Relaxed structures from a DFT study of Pt on Al's site at the 1/2⟨110⟩ edge dislocation in Al (Fm-3m)

They can include metastable forms and reference structures, such as a clean host or a free molecule. Learned potentials proposed many of the starting structures, and made any amorphous part.

The defect in the dipole's cell (Al743Pt), relaxed in PBEsol with the first 506 atoms held:
744
Lattice="44.2214 0 0 0.0733 27.8419 2.4589 0 0 9.8355" pbc="T T T"
Al 5.705 1.381 0.748
Al 17.616 1.38 0.744
Al 8.663 1.494 0.717
Al 11.652 1.538 0.703
Al 14.649 1.497 0.713
Al 35.269 0.74 0.849
Al 38.201 0.826 0.834
Al 41.128 0.952 0.814
Al 44.054 1.094 0.795
Al 2.763 1.239 0.775
Al 20.571 1.227 0.774
Al 29.549 7.71 0.784
Al 32.38 7.662 0.786
Al 35.214 7.672 0.785
Al 38.047 7.735 0.78
Al 26.724 7.805 0.781
Al 40.875 7.838 0.775
Al 23.913 7.932 0.781
Al 43.688 7.966 0.775
Al 2.254 8.104 0.787
Al 21.132 8.079 0.795
Al 18.395 8.247 0.841
Al 4.997 8.258 0.827
Al 7.69 8.405 0.917
Al 15.707 8.394 0.939
Al 10.361 8.413 1.019
Al 13.035 8.398 1.031
Al 7.086 3.719 1.524
Al 16.238 3.718 1.517
Al 10.112 3.793 1.476
Al 13.195 3.79 1.47
Al 33.798 3.027 1.644
Al 27.994 3.139 1.628
Al 30.898 3.052 1.641
Al 36.697 3.073 1.636
Al 39.597 3.172 1.621
Al 25.085 3.265 1.61
Al 42.499 3.298 1.605
Al 1.188 3.435 1.587
Al 22.164 3.411 1.589
Al 4.118 3.578 1.564
Al 19.221 3.568 1.561
Al 36.602 10.023 1.591
Al 39.405 10.11 1.591
Al 42.198 10.234 1.595
Al 0.751 10.38 1.605
Al 3.505 10.539 1.625
Al 19.889 10.521 1.634
Al 41.995 17.297 1.618
Al 0.529 17.454 1.637
Al 3.306 17.599 1.646
Al 6.101 17.719 1.649
Al 8.904 17.8 1.65
Al 11.71 17.828 1.65
Al 14.514 17.8 1.649
Al 6.241 10.697 1.658
Al 17.155 10.689 1.668
Al 8.977 10.79 1.696
Al 11.7 10.8 1.716
Al 14.421 10.78 1.704
Al 11.655 6.036 2.095
Al 8.524 6.027 2.199
Al 14.783 6.018 2.173
Al 5.454 5.922 2.335
Al 17.883 5.912 2.322
Al 32.364 5.342 2.441
Al 29.497 5.393 2.436
Al 35.23 5.352 2.439
Al 38.097 5.42 2.431
Al 26.625 5.492 2.425
Al 40.967 5.527 2.42
Al 23.745 5.62 2.411
Al 43.842 5.652 2.407
Al 2.512 5.784 2.388
Al 20.845 5.761 2.386
Al 37.968 12.394 2.403
Al 40.745 12.508 2.413
Al 43.51 12.657 2.426
Al 2.047 12.819 2.445
Al 40.5 19.578 2.42
Al 1.468 26.739 2.443
Al 4.394 26.88 2.424
Al 19.069 26.879 2.423
Al 7.321 27.003 2.404
Al 16.133 27.007 2.401
Al 4.802 12.976 2.467
Al 18.598 12.964 2.473
Al 7.563 13.094 2.491
Al 10.326 13.146 2.512
Al 13.083 13.143 2.515
Al 15.841 13.085 2.497
Al 43.249 19.729 2.456
Al 1.818 19.867 2.466
Al 4.633 19.992 2.464
Al 7.463 20.091 2.46
Al 10.297 20.148 2.455
Al 13.13 20.15 2.454
Al 15.961 20.096 2.456
Al 39.82 26.451 2.488
Al 42.76 26.595 2.463
Al 22.045 1.147 3.245
Al 1.297 1.166 3.244
Al 4.233 1.311 3.221
Al 19.095 1.305 3.219
Al 7.181 1.444 3.191
Al 16.135 1.446 3.186
Al 10.153 1.526 3.166
Al 13.155 1.528 3.164
Al 30.964 7.679 3.245
Al 33.797 7.66 3.245
Al 36.631 7.697 3.241
Al 28.135 7.753 3.241
Al 39.463 7.782 3.236
Al 25.316 7.866 3.239
Al 42.284 7.9 3.233
Al 0.865 8.034 3.237
Al 22.517 8.003 3.244
Al 39.321 14.789 3.223
Al 42.077 14.936 3.246
Al 36.736 0.776 3.302
Al 39.665 0.886 3.283
Al 42.591 1.023 3.263
Al 3.632 8.179 3.261
Al 19.757 8.16 3.271
Al 6.349 8.34 3.325
Al 17.047 8.333 3.343
Al 0.611 15.098 3.266
Al 3.373 15.255 3.282
Al 6.145 15.385 3.292
Al 17.263 15.379 3.293
Al 8.927 15.467 3.3
Al 11.709 15.494 3.305
Al 14.488 15.464 3.302
Al 41.551 21.98 3.324
Al 0.233 22.114 3.297
Al 3.112 22.243 3.283
Al 5.983 22.359 3.272
Al 8.851 22.444 3.263
Al 14.583 22.448 3.261
Al 17.453 22.364 3.269
Al 11.717 22.477 3.258
Al 9.027 8.428 3.433
Al 11.697 8.394 3.499
Al 14.37 8.41 3.452
Al 11.652 3.796 3.923
Al 2.65 3.506 4.036
Al 20.697 3.488 4.035
Al 17.735 3.647 4
Al 5.596 3.651 4.005
Al 8.59 3.769 3.958
Al 14.726 3.768 3.95
Al 35.199 9.999 4.049
Al 38.005 10.061 4.05
Al 32.348 3.03 4.102
Al 35.247 3.042 4.1
Al 29.447 3.089 4.094
Al 38.147 3.118 4.088
Al 26.541 3.199 4.078
Al 41.047 3.233 4.072
Al 23.627 3.337 4.059
Al 43.952 3.366 4.055
Al 40.803 10.168 4.051
Al 43.587 10.305 4.057
Al 21.261 10.434 4.079
Al 2.13 10.458 4.072
Al 4.874 10.62 4.099
Al 18.521 10.609 4.109
Al 15.787 10.747 4.146
Al 7.609 10.757 4.136
Al 40.625 17.216 4.063
Al 43.371 17.377 4.088
Al 1.915 17.529 4.102
Al 4.702 17.663 4.107
Al 7.502 17.765 4.108
Al 10.307 17.821 4.109
Al 13.113 17.821 4.108
Al 15.914 17.766 4.107
Al 39.931 24.183 4.148
Al 42.873 24.327 4.119
Al 1.567 24.467 4.101
Al 4.472 24.598 4.084
Al 7.372 24.71 4.068
Al 16.072 24.715 4.065
Al 10.271 24.779 4.057
Al 13.17 24.782 4.056
Al 10.341 10.801 4.169
Al 13.059 10.794 4.173
Al 10.096 6.039 4.586
Al 13.213 6.032 4.57
Al 6.968 5.985 4.738
Al 16.353 5.978 4.715
Al 19.376 5.836 4.822
Al 3.973 5.853 4.828
Al 11.724 27.094 4.846
Al 33.797 5.339 4.899
Al 28.062 5.438 4.89
Al 30.931 5.361 4.898
Al 36.663 5.38 4.894
Al 39.532 5.47 4.885
Al 25.187 5.554 4.878
Al 42.403 5.588 4.873
Al 1.063 5.718 4.858
Al 22.299 5.689 4.859
Al 39.358 12.445 4.867
Al 42.129 12.58 4.878
Al 0.669 12.738 4.894
Al 3.424 12.899 4.914
Al 6.181 13.042 4.938
Al 17.221 13.032 4.944
Al 41.868 19.656 4.902
Al 0.419 19.799 4.922
Al 3.223 19.931 4.925
Al 6.047 20.046 4.921
Al 8.88 20.126 4.916
Al 14.546 20.129 4.914
Al 11.713 20.156 4.913
Al 41.292 26.522 4.933
Al 44.226 26.667 4.911
Al 2.931 26.811 4.892
Al 5.857 26.946 4.872
Al 17.601 26.947 4.871
Al 8.787 27.05 4.854
Al 14.664 27.054 4.852
Al 8.945 13.128 4.961
Al 14.462 13.121 4.967
Al 11.705 13.151 4.976
Al 38.345 26.386 4.963
Al 8.663 1.494 5.635
Al 11.652 1.538 5.621
Al 14.649 1.497 5.631
Al 41.128 0.952 5.732
Al 44.054 1.094 5.713
Al 2.763 1.239 5.692
Al 20.571 1.227 5.692
Al 5.705 1.381 5.666
Al 17.616 1.38 5.662
Al 29.549 7.71 5.702
Al 32.38 7.662 5.704
Al 35.214 7.672 5.702
Al 38.047 7.735 5.698
Al 26.724 7.805 5.698
Al 40.875 7.838 5.693
Al 23.913 7.932 5.698
Al 43.688 7.966 5.693
Al 2.254 8.104 5.704
Al 21.132 8.079 5.712
Al 4.997 8.258 5.745
Al 40.7 14.858 5.694
Al 43.454 15.017 5.716
Al 1.99 15.178 5.734
Al 4.758 15.325 5.746
Al 1.674 22.179 5.749
Al 4.548 22.304 5.736
Al 7.418 22.407 5.726
Al 16.018 22.412 5.723
Al 10.284 22.468 5.719
Al 13.15 22.47 5.718
Al 35.269 0.74 5.767
Al 38.201 0.826 5.752
Al 18.395 8.247 5.759
Al 7.69 8.405 5.835
Al 7.536 15.433 5.756
Al 15.876 15.428 5.757
Al 10.318 15.488 5.762
Al 13.099 15.486 5.763
Al 40.076 21.911 5.812
Al 43.008 22.048 5.767
Al 10.361 8.413 5.937
Al 13.035 8.397 5.948
Al 15.707 8.394 5.856
Al 7.086 3.719 6.442
Al 16.238 3.718 6.435
Al 10.112 3.792 6.393
Al 13.195 3.789 6.388
Al 27.994 3.139 6.546
Al 39.597 3.172 6.539
Al 25.085 3.265 6.528
Al 42.499 3.298 6.522
Al 1.188 3.435 6.505
Al 22.164 3.411 6.507
Al 4.118 3.578 6.481
Al 19.221 3.568 6.479
Al 36.602 10.023 6.508
Al 39.405 10.11 6.509
Al 42.198 10.234 6.512
Al 0.751 10.38 6.522
Al 3.505 10.539 6.543
Al 41.995 17.297 6.536
Al 5.922 24.658 6.534
Al 17.525 24.662 6.532
Al 8.822 24.752 6.52
Al 11.72 24.79 6.514
Al 14.621 24.756 6.518
Al 33.798 3.027 6.561
Al 30.898 3.052 6.558
Al 36.697 3.073 6.554
Al 19.889 10.521 6.552
Al 6.241 10.697 6.576
Al 17.155 10.689 6.586
Al 8.977 10.79 6.614
Al 11.7 10.8 6.634
Al 14.421 10.78 6.622
Al 0.529 17.454 6.555
Al 3.306 17.599 6.564
Al 6.101 17.719 6.567
Al 8.904 17.8 6.567
Al 11.71 17.828 6.567
Al 14.514 17.8 6.566
Al 41.407 24.255 6.591
Al 0.112 24.398 6.568
Al 3.02 24.534 6.551
Al 11.655 6.036 7.013
Al 8.525 6.027 7.116
Al 14.782 6.018 7.09
Al 17.883 5.912 7.24
Al 38.097 5.42 7.349
Al 26.625 5.492 7.343
Al 40.967 5.527 7.338
Al 23.745 5.62 7.328
Al 43.842 5.652 7.325
Al 2.512 5.784 7.306
Al 20.845 5.761 7.304
Al 5.454 5.922 7.253
Al 37.968 12.394 7.321
Al 40.745 12.508 7.331
Al 43.51 12.657 7.344
Al 40.499 19.578 7.338
Al 4.394 26.88 7.342
Al 19.069 26.879 7.341
Al 7.321 27.003 7.321
Al 16.133 27.007 7.319
Al 10.255 27.081 7.307
Al 13.195 27.084 7.307
Al 32.364 5.342 7.358
Al 29.497 5.393 7.354
Al 35.23 5.352 7.356
Al 2.047 12.819 7.362
Al 4.802 12.976 7.385
Al 18.598 12.964 7.391
Al 7.563 13.094 7.408
Al 10.326 13.146 7.43
Al 13.083 13.143 7.433
Al 15.841 13.085 7.415
Al 43.249 19.729 7.374
Al 1.818 19.867 7.383
Al 4.633 19.992 7.382
Al 7.463 20.091 7.377
Al 10.297 20.148 7.373
Al 13.13 20.15 7.372
Al 15.961 20.096 7.374
Al 39.82 26.451 7.406
Al 42.76 26.595 7.38
Al 1.468 26.739 7.361
Al 4.233 1.311 8.139
Al 19.095 1.305 8.136
Al 7.181 1.444 8.108
Al 16.135 1.446 8.104
Al 10.153 1.526 8.083
Al 13.154 1.528 8.081
Al 39.321 14.789 8.141
Al 36.736 0.776 8.219
Al 39.665 0.886 8.2
Al 42.591 1.023 8.18
Al 22.045 1.147 8.163
Al 1.297 1.166 8.161
Al 30.964 7.68 8.162
Al 33.797 7.66 8.162
Al 36.631 7.697 8.159
Al 28.135 7.753 8.158
Al 39.463 7.782 8.153
Al 25.316 7.866 8.156
Al 42.284 7.9 8.15
Al 0.865 8.034 8.155
Al 22.518 8.003 8.161
Al 3.632 8.179 8.178
Al 19.757 8.159 8.188
Al 6.349 8.34 8.242
Al 42.077 14.936 8.164
Al 0.611 15.098 8.184
Al 3.373 15.255 8.199
Al 6.145 15.385 8.21
Al 17.263 15.379 8.211
Al 8.927 15.467 8.218
Al 11.709 15.494 8.223
Al 14.488 15.464 8.22
Al 41.551 21.98 8.242
Al 0.233 22.114 8.215
Al 3.112 22.243 8.201
Al 5.983 22.359 8.19
Al 8.851 22.444 8.18
Al 14.583 22.448 8.178
Al 17.453 22.364 8.187
Al 11.717 22.477 8.176
Al 17.047 8.334 8.26
Al 9.026 8.428 8.35
Al 11.697 8.394 8.416
Al 14.37 8.41 8.369
Al 11.652 3.796 8.841
Al 17.735 3.647 8.917
Al 5.597 3.651 8.922
Al 8.59 3.769 8.875
Al 14.726 3.768 8.867
Al 32.348 3.03 9.02
Al 35.247 3.042 9.017
Al 29.447 3.089 9.011
Al 38.147 3.118 9.005
Al 26.541 3.199 8.996
Al 41.047 3.233 8.989
Al 23.627 3.337 8.976
Al 43.952 3.366 8.972
Al 2.649 3.506 8.953
Al 20.697 3.488 8.953
Al 35.199 9.999 8.967
Al 38.005 10.061 8.967
Al 40.803 10.168 8.969
Al 43.587 10.305 8.975
Al 21.261 10.434 8.996
Al 2.13 10.458 8.99
Al 4.874 10.62 9.017
Al 18.522 10.609 9.026
Al 40.625 17.216 8.98
Al 43.371 17.377 9.005
Al 1.915 17.529 9.019
Al 4.702 17.663 9.024
Al 7.502 17.765 9.025
Al 10.307 17.821 9.026
Al 13.113 17.821 9.025
Al 15.914 17.766 9.024
Al 42.874 24.327 9.037
Al 1.567 24.467 9.018
Al 4.472 24.598 9.001
Al 7.372 24.71 8.985
Al 16.072 24.715 8.983
Al 10.271 24.779 8.975
Al 13.17 24.782 8.974
Al 15.787 10.747 9.063
Al 7.609 10.757 9.053
Al 10.341 10.801 9.086
Al 13.059 10.794 9.09
Al 39.931 24.182 9.066
Al 10.095 6.039 9.503
Al 13.213 6.032 9.488
Al 16.352 5.978 9.631
Al 19.376 5.836 9.739
Al 3.973 5.853 9.745
Al 6.968 5.985 9.654
Al 33.797 5.339 9.816
Al 28.062 5.438 9.807
Al 30.931 5.361 9.815
Al 36.663 5.38 9.811
Al 39.532 5.47 9.802
Al 25.187 5.554 9.795
Al 42.403 5.588 9.79
Al 1.063 5.718 9.775
Al 22.299 5.689 9.777
Al 39.358 12.445 9.784
Al 42.129 12.58 9.795
Al 0.669 12.738 9.811
Al 3.424 12.899 9.832
Al 41.868 19.656 9.819
Al 0.419 19.799 9.839
Al 3.223 19.932 9.842
Al 6.047 20.046 9.838
Al 8.88 20.126 9.833
Al 14.546 20.129 9.831
Al 11.713 20.156 9.83
Al 44.226 26.667 9.828
Al 2.931 26.811 9.81
Al 5.857 26.946 9.79
Al 17.601 26.948 9.788
Al 8.787 27.05 9.771
Al 11.724 27.094 9.764
Al 14.664 27.054 9.77
Al 6.181 13.042 9.855
Al 17.221 13.032 9.861
Al 8.945 13.128 9.878
Al 14.462 13.122 9.884
Al 11.705 13.151 9.893
Al 38.345 26.386 9.88
Al 41.292 26.522 9.85
Al 40.7 14.858 10.611
Al 43.454 15.017 10.633
Al 7.418 22.407 10.643
Al 16.018 22.412 10.64
Al 10.284 22.468 10.636
Al 13.15 22.47 10.635
Al 1.99 15.178 10.651
Al 4.758 15.325 10.664
Al 7.536 15.433 10.673
Al 15.876 15.428 10.674
Al 10.318 15.488 10.68
Al 13.099 15.486 10.681
Al 40.076 21.911 10.729
Al 43.008 22.048 10.684
Al 1.674 22.179 10.666
Al 4.548 22.304 10.654
Al 17.525 24.662 11.449
Al 8.822 24.751 11.437
Al 11.72 24.79 11.431
Al 14.621 24.756 11.435
Al 41.407 24.255 11.508
Al 0.112 24.398 11.485
Al 3.02 24.534 11.468
Al 5.922 24.658 11.452
Al 10.255 27.081 12.225
Al 13.195 27.084 12.224
Al 29.391 0.79 0.842
Al 26.46 0.912 0.817
Al 23.522 1.065 0.796
Al 32.326 0.724 0.853
Al 31.082 17.03 1.542
Al 33.788 17.022 1.529
Al 36.515 17.035 1.55
Al 30.994 10.009 1.591
Al 33.796 9.989 1.59
Al 28.195 10.082 1.591
Al 25.405 10.201 1.597
Al 22.637 10.352 1.609
Al 28.34 17.132 1.555
Al 39.253 17.138 1.587
Al 25.584 17.243 1.613
Al 22.858 17.445 1.63
Al 20.097 17.6 1.641
Al 17.312 17.72 1.646
Al 32.416 19.438 2.185
Al 35.108 19.396 2.237
Al 29.743 19.465 2.197
Al 37.791 19.425 2.342
Al 32.404 12.331 2.393
Al 35.185 12.335 2.395
Al 29.626 12.376 2.399
Al 26.855 12.48 2.409
Al 24.095 12.63 2.425
Al 21.346 12.8 2.447
Al 27.085 19.489 2.382
Al 24.385 19.708 2.432
Al 22.015 26.723 2.443
Al 21.598 19.869 2.46
Al 18.789 19.996 2.459
Al 30.878 26.297 2.529
Al 33.898 26.292 2.544
Al 36.871 26.336 2.52
Al 27.921 26.404 2.498
Al 24.971 26.553 2.46
Al 31.036 14.691 3.189
Al 33.795 14.667 3.182
Al 36.556 14.697 3.198
Al 28.279 14.764 3.213
Al 25.524 14.904 3.24
Al 30.858 0.746 3.308
Al 33.799 0.722 3.311
Al 27.927 0.843 3.29
Al 24.991 0.988 3.266
Al 22.777 15.08 3.26
Al 20.026 15.246 3.279
Al 26.19 21.928 3.319
Al 23.236 22.098 3.288
Al 20.332 22.247 3.282
Al 38.578 21.845 3.401
Al 29.218 21.808 3.483
Al 32.401 21.784 3.636
Al 35.469 21.777 3.551
Al 29.592 10.04 4.049
Al 32.394 9.992 4.048
Al 32.433 17.022 3.987
Al 35.15 17.017 3.995
Al 29.706 17.079 3.981
Al 37.887 17.073 4.026
Al 26.971 17.178 4.035
Al 26.799 10.138 4.052
Al 24.019 10.273 4.061
Al 24.234 17.36 4.083
Al 21.482 17.524 4.097
Al 18.705 17.663 4.102
Al 24.841 24.294 4.112
Al 21.897 24.457 4.099
Al 18.981 24.6 4.081
Al 30.828 24.02 4.205
Al 33.912 24.026 4.249
Al 27.806 24.131 4.159
Al 36.948 24.058 4.19
Al 31.104 19.417 4.659
Al 33.781 19.413 4.666
Al 36.456 19.388 4.746
Al 28.433 19.451 4.793
Al 39.14 19.496 4.846
Al 31.015 12.343 4.856
Al 33.794 12.325 4.853
Al 28.239 12.422 4.864
Al 36.576 12.358 4.859
Al 25.473 12.547 4.877
Al 22.721 12.717 4.894
Al 19.974 12.886 4.92
Al 25.738 19.632 4.893
Al 22.987 19.794 4.915
Al 20.191 19.934 4.919
Al 17.376 20.051 4.917
Al 26.441 26.482 4.938
Al 23.49 26.643 4.908
Al 20.542 26.803 4.891
Al 29.399 26.337 4.979
Al 32.379 26.277 4.998
Al 35.385 26.299 4.996
Al 32.419 14.671 5.637
Al 35.175 14.678 5.648
Al 26.459 0.914 5.737
Al 23.519 1.067 5.715
Al 29.659 14.716 5.658
Al 37.939 14.736 5.67
Al 26.896 14.823 5.688
Al 24.152 15.002 5.708
Al 21.405 15.171 5.731
Al 18.646 15.317 5.745
Al 21.772 22.18 5.744
Al 18.891 22.308 5.734
Al 32.331 0.725 5.77
Al 29.392 0.791 5.76
Al 24.67 22.039 5.753
Al 37.04 21.798 5.929
Al 27.666 21.864 5.872
Al 30.761 21.757 6.039
Al 33.902 21.769 6.079
Al 30.992 10.012 6.508
Al 33.797 9.989 6.508
Al 28.194 10.084 6.509
Al 25.407 10.204 6.515
Al 22.637 10.352 6.527
Al 31.062 17.019 6.458
Al 33.778 17.021 6.451
Al 36.514 17.035 6.467
Al 28.334 17.085 6.454
Al 39.253 17.138 6.506
Al 25.621 17.285 6.535
Al 22.876 17.453 6.556
Al 20.099 17.597 6.558
Al 17.313 17.719 6.565
Al 38.448 24.115 6.627
Al 26.312 24.221 6.591
Al 23.359 24.389 6.563
Al 20.436 24.533 6.55
Al 32.342 24.007 6.696
Al 35.438 24.024 6.679
Al 29.309 24.059 6.652
Al 32.42 19.425 7.122
Al 29.763 19.355 7.188
Al 35.109 19.393 7.155
Al 32.404 12.329 7.313
Al 35.184 12.337 7.315
Al 29.624 12.379 7.319
Al 26.858 12.482 7.331
Al 24.096 12.632 7.343
Al 37.79 19.425 7.259
Al 21.347 12.803 7.365
Al 27.126 19.567 7.352
Al 24.396 19.729 7.373
Al 21.602 19.866 7.375
Al 18.789 19.996 7.378
Al 36.869 26.334 7.438
Al 27.92 26.398 7.423
Al 24.962 26.563 7.386
Al 22.012 26.727 7.36
Al 30.884 26.299 7.452
Al 33.881 26.274 7.453
Al 31.041 14.683 8.106
Al 33.793 14.675 8.101
Al 36.556 14.698 8.118
Al 28.28 14.792 8.138
Al 30.857 0.746 8.224
Al 33.798 0.724 8.229
Al 27.928 0.848 8.206
Al 24.994 0.984 8.183
Al 25.522 14.903 8.153
Al 22.78 15.087 8.178
Al 20.026 15.246 8.197
Al 26.099 21.977 8.233
Al 23.212 22.114 8.211
Al 20.33 22.245 8.199
Al 38.579 21.845 8.316
Al 29.197 21.714 8.426
Al 32.343 21.777 8.531
Al 35.477 21.775 8.469
Al 32.407 17.049 8.912
Al 35.142 17.02 8.909
Al 29.701 17.079 8.933
Al 37.883 17.073 8.945
Al 29.591 10.039 8.968
Al 32.394 9.994 8.966
Al 26.8 10.137 8.971
Al 24.02 10.276 8.978
Al 26.976 17.197 8.963
Al 24.254 17.373 9.003
Al 21.486 17.526 9.01
Al 18.709 17.663 9.021
Al 24.828 24.31 9.045
Al 21.897 24.461 9.017
Al 18.98 24.6 9
Al 30.81 24.014 9.138
Al 33.904 24.017 9.146
Al 27.816 24.072 9.076
Al 36.953 24.059 9.111
Al 33.763 19.422 9.58
Al 31.041 19.472 9.607
Pt 28.413 19.34 9.697
Al 36.446 19.386 9.665
Al 31.012 12.346 9.775
Al 33.794 12.325 9.77
Al 28.24 12.438 9.782
Al 36.577 12.358 9.775
Al 25.477 12.552 9.795
Al 22.72 12.713 9.81
Al 19.973 12.885 9.837
Al 39.136 19.497 9.764
Al 25.791 19.643 9.799
Al 22.996 19.798 9.829
Al 20.198 19.934 9.836
Al 17.376 20.05 9.834
Al 23.485 26.647 9.834
Al 20.54 26.804 9.81
Al 29.392 26.329 9.893
Al 32.379 26.278 9.911
Al 35.381 26.298 9.905
Al 26.452 26.47 9.855
Al 29.657 14.743 10.574
Al 32.416 14.675 10.557
Al 35.173 14.678 10.565
Al 37.938 14.736 10.587
Al 26.904 14.855 10.599
Al 24.149 14.987 10.623
Al 21.404 15.166 10.646
Al 18.647 15.318 10.664
Al 27.706 21.763 10.742
Al 24.707 22.024 10.684
Al 21.777 22.179 10.666
Al 18.893 22.308 10.651
Al 37.038 21.796 10.85
Al 30.915 21.839 11
Al 33.929 21.781 10.972
Al 38.449 24.114 11.546
Al 26.334 24.197 11.503
Al 23.366 24.377 11.488
Al 20.437 24.533 11.466
Al 29.294 24.044 11.553
Al 35.439 24.032 11.593
Al 32.406 24.054 11.623
